Relaxed structures: Fm-3m TiC(100) on Im-3m W(110)

3 cells of TiC(100) on 4 of W(110), with [011] along [001]; the film is strained by +3.3% and −2.6% in the plane and +0.0% along its normal. The learned potential PET-MAD placed the film on the substrate, for up to three pairs of terminations. DFT then relaxed up to 6 Å on each side of the interface, with the rest of the substrate held and the rest of the film rigid, and the same atoms of each slab alone.

The interface (18 C, 18 Ti and 24 W atoms), relaxed in r2SCAN+rVV10:
60
Lattice="1.8238 2.5792 0 -7.295 5.1584 0 0 0 38.4" pbc="T T F"
W -1.823 1.292 7.156
W 0.913 1.292 7.156
W -5.47 3.871 7.156
W -2.735 3.872 7.156
W 0.001 0.001 9.307
W -3.646 2.58 9.307
W -0.911 2.58 9.307
W -4.558 5.16 9.307
W -1.824 1.29 11.535
W 0.912 1.29 11.535
W -5.471 3.869 11.535
W -2.736 3.869 11.535
W -4.56 5.159 13.75
W -0.007 0.005 13.776
W -3.641 2.575 13.776
W -0.912 2.579 13.775
W -1.824 1.29 16.046
W 0.894 1.302 15.987
W -5.472 3.869 15.972
W -2.718 3.857 15.987
W -3.682 2.604 18.215
W -7.261 5.135 18.215
W -4.56 5.159 18.152
W -0.913 2.579 18.417
C -3.321 4.283 19.84
C -5.798 6.035 19.84
Ti -5.472 3.869 20.422
C -0.912 2.58 20.539
Ti -0.666 0.471 20.64
Ti -2.982 2.109 20.64
C -5.472 3.869 22.558
C -0.591 0.418 22.682
C -3.058 2.163 22.682
Ti -0.912 2.58 22.719
Ti -3.351 4.304 22.726
Ti -5.769 6.014 22.726
Ti -0.612 0.433 24.842
Ti -3.037 2.147 24.842
C -0.913 2.58 24.834
Ti -5.472 3.87 24.841
C -3.353 4.306 24.795
C -5.767 6.013 24.795
C -0.608 0.43 26.984
C -3.04 2.149 26.984
Ti -0.913 2.581 26.976
C -5.471 3.869 26.984
Ti -3.345 4.3 26.976
Ti -5.776 6.02 26.976
Ti -0.609 0.432 29.117
Ti -3.041 2.151 29.117
C -0.914 2.58 29.134
Ti -5.473 3.871 29.117
C -3.345 4.299 29.134
C -5.777 6.019 29.134
Ti -0.913 2.58 31.202
Ti -3.345 4.3 31.202
Ti -5.776 6.019 31.202
C -0.609 0.432 31.302
C -3.04 2.151 31.302
C -5.472 3.87 31.302

The strained slab of Fm-3m TiC(100) alone (18 C and 18 Ti atoms), relaxed in r2SCAN+rVV10:
36
Lattice="1.8238 2.5792 0 -7.295 5.1584 0 0 0 24" pbc="T T F"
C -0.913 2.579 6.589
C -3.345 4.299 6.589
C -5.777 6.018 6.589
Ti 1.214 3.009 6.681
Ti -1.217 4.729 6.681
Ti -3.649 6.448 6.681
Ti -0.913 2.579 8.775
C 1.215 3.009 8.756
Ti -3.345 4.299 8.775
C -1.217 4.729 8.756
Ti -5.777 6.018 8.775
C -3.649 6.448 8.756
C -0.913 2.579 10.912
Ti 1.214 3.009 10.923
C -3.345 4.298 10.912
Ti -1.217 4.728 10.923
C -5.777 6.018 10.912
Ti -3.649 6.448 10.923
Ti -0.914 2.58 13.076
C 1.215 3.008 13.084
Ti -3.345 4.299 13.076
C -1.216 4.727 13.084
Ti -5.777 6.019 13.076
C -3.648 6.447 13.084
C -0.914 2.579 15.234
Ti 1.214 3.01 15.217
C -3.346 4.298 15.234
Ti -1.218 4.729 15.217
C -5.778 6.018 15.234
Ti -3.649 6.449 15.217
Ti -0.914 2.579 17.302
Ti -3.345 4.299 17.302
Ti -5.777 6.018 17.302
C -0.609 0.431 17.402
C -3.041 2.15 17.402
C -5.473 3.869 17.402
